Relaxed structures from a DFT study of these cases:
- tris(dimethylamino)(methyl)silane adsorbed on amorphous SiO2 with 4.1 OH per nm²
- the reaction SiMe(NMe2)3 → SiC7H21N3(H)* (in which the surface's O-H bond parts, with what it took from the surface in brackets; SiMe(NMe2)3 = tris(dimethylamino)(methyl)silane) on amorphous SiO2 with 4.1 OH per nm²
- the reaction O-H* + SiMe(NMe2)3 → O-SiMe(NMe2)2* + HNMe2 (SiMe(NMe2)3 = tris(dimethylamino)(methyl)silane) on amorphous SiO2 with 4.1 OH per nm²

They can include metastable forms and reference structures, such as a clean host or a free molecule. Learned potentials proposed many of the starting structures, and made any amorphous part.

A slab (C7H33N3O60Si30), relaxed in r2SCAN+rVV10 with the first 34 atoms held:
133
Lattice="12.0481 0 0 -0.1842 12.0409 0 0 0 32.5" pbc="T T F"
H 6.495 8.504 6
H 1.397 2.37 6.221
H 5.891 4.253 6.189
H 11.44 11.547 6.236
O 0.269 11.59 6.618
O 0.771 2.226 6.933
O 8.161 3.645 7.092
H 10.634 4.226 7.212
Si 6.606 3.958 7.436
Si 6.571 8.685 7.449
Si 0.771 0.764 7.654
O 7.192 10.182 7.744
H 2.94 4.14 7.884
Si 9.444 3.98 8.027
O 5.941 2.668 8.148
O 7.549 7.546 8.092
O 5.076 8.57 8.086
O 2.237 0.405 8.21
O 6.488 5.182 8.481
O 9.145 0.083 8.704
O 11.695 0.874 8.784
O 9.067 5.368 8.81
O 3.884 10.753 8.875
O 9.703 2.679 8.951
Si 7.654 6.183 8.968
Si 7.948 10.878 9
Si 3.326 0.06 9.346
Si 10.2 1.178 9.301
Si 4.285 9.267 9.312
O 8.806 9.659 9.647
O 2.968 8.441 9.835
O 6.863 11.426 10.101
O 5.329 9.28 10.562
O 2.308 11.819 10.685
Si 3.031 4.299 9.331
O 3.042 5.894 9.462
O 4.468 1.163 9.659
Si 5.369 2.507 9.662
O 4.395 3.742 9.997
O 1.821 3.605 10.158
O 7.314 6.417 10.534
Si 2.852 7.021 10.573
O 6.552 2.593 10.772
O 10.371 1.105 10.9
Si 9.185 9.465 11.22
O 1.402 6.775 11.26
O 11.736 3.299 11.533
O 10.659 10.009 11.525
O 4.123 7.039 11.596
Si 1.3 3.323 11.666
O 9.001 7.947 11.707
Si 7.111 11.494 11.705
O 9.05 3.184 11.765
Si 10.465 2.378 11.907
Si 4.968 8.406 11.916
O 8.012 0.849 12.021
Si 7.626 2.416 11.976
Si 7.66 7.066 11.97
Si 2 0.285 12.137
O 8.147 10.334 12.107
O 1.95 1.923 12.218
O 0.322 11.797 12.368
O 6.407 7.981 12.496
O 1.698 4.582 12.652
Si 1.157 6.132 12.735
O 5.866 11.377 12.734
Si 11.402 10.604 12.831
O 3.998 9.276 12.866
O 7.931 6.019 13.159
O 11.706 6.159 13.339
O 2.753 11.63 13.271
O 10.753 1.856 13.397
O 7.068 2.746 13.446
O 0.213 9.356 13.395
O 1.959 7.196 13.689
H 5.485 4.753 13.813
H 4.387 2.601 13.922
O 10.342 11.275 13.886
Si 3.376 10.291 13.963
H 3.883 5.404 14.231
Si 1.157 8.465 14.37
Si 5.963 11.327 14.387
Si 10.306 0.75 14.488
H 8.014 10.422 14.503
H 2.872 3.196 14.63
C 4.841 5.075 14.631
Si 8.272 6.385 14.733
O 9.697 7.192 14.71
O 8.777 1.102 14.856
Si 7.376 1.964 14.882
C 3.877 2.843 14.854
Si 11.183 6.584 14.853
O 2.297 9.49 14.883
O 7.129 10.291 14.863
O 4.569 10.737 14.943
O 6.266 0.769 14.975
H 7.09 8.286 15.125
H 5.316 5.891 15.172
O 7.137 7.35 15.371
O 0.157 7.742 15.421
H 3.832 1.959 15.485
N 4.625 3.923 15.553
O 8.487 5.073 15.613
O 11.265 0.812 15.79
H 5.595 3.559 15.783
H 7.886 4.223 15.787
O 11.186 5.306 15.84
H 2.311 5.912 15.903
O 7.185 3.022 16.028
H 10.27 4.981 15.964
H 1.513 4.407 16.342
H 11.173 1.574 16.366
C 2.205 5.171 16.698
Si 3.841 4.456 17.162
H 5.425 7.558 17.161
H 3.678 7.29 17.264
H 5.57 2.157 17.441
H 1.719 5.678 17.533
C 4.633 7.071 17.74
H 4.313 0.971 17.831
N 4.859 5.636 17.825
H 6.967 5.75 17.866
N 3.698 2.979 17.99
C 4.723 1.953 18.097
H 6.298 4.224 18.441
C 6.141 5.302 18.429
H 2.128 1.778 18.705
H 4.619 7.516 18.742
H 1.824 3.518 18.788
C 2.591 2.752 18.903
H 5.108 1.886 19.123
H 6.188 5.67 19.461
H 2.922 2.758 19.95

A slab (C7H33N3O60Si30), relaxed in r2SCAN+rVV10 with the first 34 atoms held:
133
Lattice="12.0481 0 0 -0.1842 12.0409 0 0 0 32.5" pbc="T T F"
H 6.495 8.504 6
H 1.397 2.37 6.221
H 5.891 4.253 6.189
H 11.44 11.547 6.236
O 0.269 11.59 6.618
O 0.771 2.226 6.933
O 8.161 3.645 7.092
H 10.634 4.226 7.212
Si 6.606 3.958 7.436
Si 6.571 8.685 7.449
Si 0.771 0.764 7.654
O 7.192 10.182 7.744
H 2.94 4.14 7.884
Si 9.444 3.98 8.027
O 5.941 2.668 8.148
O 7.549 7.546 8.092
O 5.076 8.57 8.086
O 2.237 0.405 8.21
O 6.488 5.182 8.481
O 9.145 0.083 8.704
O 11.695 0.874 8.784
O 9.067 5.368 8.81
O 3.884 10.753 8.875
O 9.703 2.679 8.951
Si 7.654 6.183 8.968
Si 7.948 10.878 9.001
Si 3.326 0.06 9.347
Si 10.2 1.178 9.301
Si 4.285 9.267 9.312
O 8.806 9.659 9.647
O 2.968 8.441 9.835
O 6.863 11.426 10.101
O 5.329 9.28 10.562
O 2.308 11.819 10.685
Si 3.031 4.298 9.331
O 3.042 5.894 9.462
O 4.469 1.163 9.66
Si 5.369 2.507 9.662
O 4.395 3.742 9.997
O 1.821 3.605 10.158
O 7.314 6.417 10.534
Si 2.852 7.021 10.573
O 6.553 2.594 10.771
O 10.371 1.105 10.9
Si 9.184 9.465 11.22
O 1.401 6.774 11.259
O 11.737 3.298 11.534
O 10.659 10.009 11.526
O 4.123 7.039 11.596
Si 1.301 3.323 11.667
O 9 7.948 11.707
Si 7.111 11.495 11.706
O 9.05 3.184 11.764
Si 10.465 2.378 11.908
Si 4.968 8.406 11.916
O 8.011 0.85 12.022
Si 7.626 2.417 11.976
Si 7.66 7.066 11.969
Si 2 0.285 12.137
O 8.147 10.335 12.107
O 1.951 1.923 12.219
O 0.322 11.798 12.368
O 6.407 7.981 12.496
O 1.7 4.582 12.652
Si 1.158 6.132 12.735
O 5.865 11.377 12.733
Si 11.401 10.606 12.831
O 3.998 9.276 12.866
O 7.932 6.019 13.158
O 11.707 6.158 13.339
O 2.753 11.63 13.271
O 10.751 1.857 13.398
O 7.067 2.749 13.445
O 0.212 9.358 13.397
O 1.959 7.198 13.689
H 5.468 4.741 13.818
O 10.34 11.277 13.886
H 4.366 2.6 13.955
Si 3.376 10.291 13.963
H 3.877 5.41 14.249
Si 1.157 8.466 14.37
Si 5.962 11.328 14.387
Si 10.302 0.751 14.488
H 8.015 10.427 14.504
C 4.836 5.076 14.641
H 2.858 3.204 14.673
Si 8.274 6.385 14.731
O 9.699 7.191 14.71
O 8.773 1.103 14.856
Si 7.372 1.966 14.881
C 3.865 2.85 14.891
Si 11.184 6.583 14.853
O 2.297 9.49 14.884
O 7.129 10.295 14.863
O 4.57 10.736 14.943
O 6.262 0.772 14.972
H 7.092 8.286 15.122
H 5.324 5.893 15.169
O 7.139 7.351 15.369
O 0.158 7.742 15.421
H 3.824 1.971 15.528
N 4.622 3.933 15.574
O 8.488 5.073 15.613
O 11.26 0.813 15.792
H 5.593 3.566 15.799
H 7.886 4.226 15.787
O 11.19 5.306 15.841
H 2.313 5.928 15.921
O 7.181 3.024 16.028
H 10.274 4.979 15.965
H 11.163 1.571 16.371
H 1.513 4.434 16.394
C 2.214 5.2 16.728
H 5.434 7.59 17.144
Si 3.853 4.487 17.183
H 3.688 7.324 17.271
H 5.56 2.162 17.437
H 1.743 5.723 17.562
C 4.65 7.107 17.735
N 4.876 5.673 17.827
H 6.985 5.779 17.844
H 4.3 1.001 17.892
N 3.717 3.019 18.03
C 4.732 1.983 18.124
H 6.315 4.262 18.443
C 6.163 5.341 18.42
H 4.649 7.558 18.735
H 2.161 1.859 18.837
H 1.884 3.604 18.888
C 2.645 2.831 18.992
H 5.15 1.929 19.138
H 6.222 5.72 19.448
H 3.017 2.858 20.024
